Relaxed surfaces of AgCu2SbSe4 (I-42m)

Miller indices refer to the conventional cell with roughly a = 5.9 Å, c = 11.5 Å. A slab's termination, or an adsorbate's site, needn't be the most stable one. Unless it was free, the lattice is the bulk crystal's, which may come from another functional.

A (001) slab (3 Ag, 6 Cu, 3 Sb and 12 Se atoms), relaxed in r2SCAN:
24
Lattice="5.8491 0 0 0 5.8491 0 0 0 31.3454" pbc="T T F"
Se 1.498 1.261 8.422
Cu 0 2.925 8.435
Se 4.351 4.588 8.422
Ag 2.925 2.925 9.935
Sb 0 0 10.052
Se 4.401 1.449 11.615
Se 1.448 4.4 11.615
Cu 2.925 0 12.85
Cu 0 2.925 12.844
Se 1.491 1.492 14.086
Se 4.359 4.357 14.086
Ag 0 0 15.673
Sb 2.925 2.925 15.673
Se 4.359 1.492 17.259
Se 1.491 4.357 17.259
Cu 2.925 0 18.496
Cu 0 2.925 18.501
Se 1.448 1.449 19.73
Se 4.401 4.4 19.73
Sb 0 0 21.293
Ag 2.925 2.925 21.411
Se 4.351 1.261 22.924
Cu 0 2.925 22.911
Se 1.498 4.588 22.924

A (001) slab (3 Ag, 6 Cu, 3 Sb and 12 Se atoms), relaxed in r2SCAN with the first 8 atoms held:
24
Lattice="5.8491 0 0 0 5.8491 0 0 0 29.7567" pbc="T T F"
Sb 0 0 12.848
Ag 2.925 2.925 12.848
Se 4.416 1.433 14.437
Se 1.433 4.416 14.437
Cu 2.925 0 15.673
Cu 0 2.925 15.673
Se 1.491 1.491 16.908
Se 4.358 4.358 16.908
Sb 2.682 2.682 7.13
Ag 0.829 0.829 7.89
Se 4.292 1.514 8.768
Se 1.514 4.292 8.768
Cu 5.826 2.921 10.022
Cu 2.921 5.826 10.022
Se 1.441 1.441 11.258
Se 4.406 4.406 11.254
Ag 0 0 18.535
Sb 2.925 2.925 18.485
Se 4.305 1.543 20.097
Se 1.543 4.305 20.097
Cu 2.924 0 21.425
Cu 0 2.924 21.425
Se 0.866 0.866 22.412
Se 4.985 4.985 22.41

A (102) slab (6 Ag, 12 Cu, 6 Sb and 24 Se atoms), relaxed in r2SCAN:
48
Lattice="5.8491 0 0 0 16.2624 0 0 0 24.8523" pbc="T T F"
Se 1.278 6.125 7.072
Sb 5.563 8.177 7.174
Se 1.552 2.441 7.292
Se 1.495 10.041 7.433
Se 1.411 14.047 7.431
Ag 0.6 0.216 7.919
Cu 0.22 4.245 7.97
Cu 0.406 12.005 8.076
Ag 2.785 6.118 9.181
Se 4.258 11.838 9.234
Cu 2.683 1.905 9.251
Se 4.24 3.815 9.336
Se 4.292 0.083 9.436
Cu 2.865 9.836 9.361
Sb 2.948 14.101 9.417
Se 4.475 8.098 9.542
Se 1.409 1.778 11.335
Se 1.465 9.882 11.318
Ag 5.837 12.098 11.313
Sb 5.825 3.929 11.397
Cu 5.735 16.146 11.36
Se 1.48 6.042 11.516
Cu 0.055 7.958 11.461
Se 1.439 14.276 11.537
Se 4.404 7.833 13.336
Se 4.364 15.862 13.315
Cu 2.98 5.917 13.391
Ag 2.912 1.778 13.539
Se 4.389 3.993 13.534
Sb 2.9 9.946 13.455
Se 4.334 12.097 13.517
Cu 2.811 13.992 13.492
Se 1.55 5.777 15.31
Se 1.368 13.792 15.416
Sb 0.023 16.036 15.436
Cu 5.79 4.039 15.492
Se 1.316 10.06 15.516
Se 1.333 2.037 15.618
Cu 5.608 11.971 15.601
Ag 5.709 7.757 15.672
Cu 3.331 1.87 16.776
Cu 3.145 9.63 16.882
Ag 3.524 13.659 16.934
Se 4.42 3.834 17.419
Se 4.336 16.091 17.422
Se 4.477 11.434 17.56
Sb 2.638 5.698 17.678
Se 4.202 7.75 17.78

A (110) slab (3 Ag, 6 Cu, 3 Sb and 12 Se atoms), relaxed in r2SCAN with the first 8 atoms held:
24
Lattice="7.0008 0 0 -2.114 6.674 0 0 0 24.7809" pbc="T T F"
Se 5.719 0.939 11.336
Cu 3.5 0 11.377
Cu -1.057 3.337 11.377
Se 1.162 4.276 11.418
Ag 0 0 13.445
Se 2.528 0.763 13.445
Sb 2.443 3.337 13.445
Se 4.923 4.034 13.445
Se 0.866 4.492 6.891
Se 5.778 0.896 7.339
Cu -0.685 3.14 7.862
Cu 1.686 6.379 7.862
Ag 2.114 3.578 8.942
Sb -2.082 6.651 9.339
Se 2.46 0.889 9.392
Se 4.782 4.06 9.392
Se 1.107 4.316 15.462
Cu 3.522 0.034 15.557
Se 5.795 0.883 15.579
Cu 5.918 3.306 15.557
Ag 2.811 3.068 17.02
Se 2.44 0.589 17.592
Se 5.062 4.17 17.592
Sb 6.936 0.048 17.797

A (112) slab (4 Ag, 8 Cu, 4 Sb and 16 Se atoms), relaxed in r2SCAN with the first 16 atoms held:
32
Lattice="7.0008 0 0 0 8.2718 0 0 0 25.3495" pbc="T T F"
Ag 2.114 0 10.537
Cu 5.614 2.068 10.537
Sb 2.114 4.136 10.537
Cu 5.614 6.204 10.537
Se 6.636 4.136 11.234
Se 6.587 0 11.3
Se 3.396 2.109 11.476
Se 3.396 6.163 11.476
Sb 6.671 0 13.874
Cu 3.171 2.068 13.874
Ag 6.671 4.136 13.874
Cu 3.171 6.204 13.874
Se 4.192 0 14.571
Se 4.144 4.136 14.637
Se 0.952 2.027 14.813
Se 0.952 6.245 14.813
Sb 4.747 0 6.818
Se 2.335 0 7.824
Cu 1.156 1.985 7.815
Ag 4.628 4.136 7.786
Cu 1.156 6.287 7.815
Se 2.067 4.136 7.899
Se 5.852 1.932 8.137
Se 5.852 6.34 8.137
Cu 0.761 2.042 17.248
Sb 4.229 4.136 17.221
Cu 0.761 6.23 17.248
Ag 4.024 0 17.302
Se 1.751 4.136 17.941
Se 1.585 0 18.022
Se 5.474 2.097 18.043
Se 5.474 6.175 18.043
